Orthorhombic W9Cu from first principles

W9Cu was built from V9Cu (Cmmm; itself a constructed crystal) by replacing V by W.

Method
We optimised the atoms and lattice with plane-wave r2SCAN in VASP, keeping the symmetry. For comparison we relaxed it with the machine-learned potential PET-OMat-S.

Computing times, on virtual CPUs of a shared Intel Xeon server
Method | k-points | One run
r2SCAN (VASP) | 12×12×2 | 4.9 min on 16 CPUs
SCAN (VASP) | 12×12×2 | 17 min on 4 CPUs
PET-OMat-S | n/a | under 1 s on 1 CPU
One run is the wall time to compute the 10-atom cell from scratch, at fixed geometry with those k-points, plus any analysis of its bands, orbitals and charges, which differs between methods.

The density of states is a broadened average over interpolated bands, and can be 20% or more from the value at the Fermi level itself.

Properties
Property | Method and value
Formation energy (eV/atom) | r2SCAN gives 0.094, PET-OMat-S gives 0.087
Volume per atom (Å³) | r2SCAN gives 15.60, PET-OMat-S gives 15.82
Bulk modulus (GPa) | PET-OMat-S gives 268
Density of states at E_F (states/eV per atom) | r2SCAN gives 0.45

It has no band gap in r2SCAN, and the states at the Fermi level are mainly W d.

Stability
At 0 K, PET-OMat-S finds no imaginary vibration at the zone centre. In r2SCAN it is unstable against its elements.

Structure
The crystal is orthorhombic (Cmmm). Its primitive cell in extended XYZ format, in Å:
10
Lattice="1.5918 -2.2157 0 1.5918 2.2157 0 0 0 22.1186" pbc="T T T"
W 0 0 0
W 0 0 4.503
W 0 0 17.616
W 0 0 8.98
W 0 0 13.138
W 1.592 0 2.253
W 1.592 0 19.866
W 1.592 0 6.758
W 1.592 0 15.361
Cu 1.592 0 11.059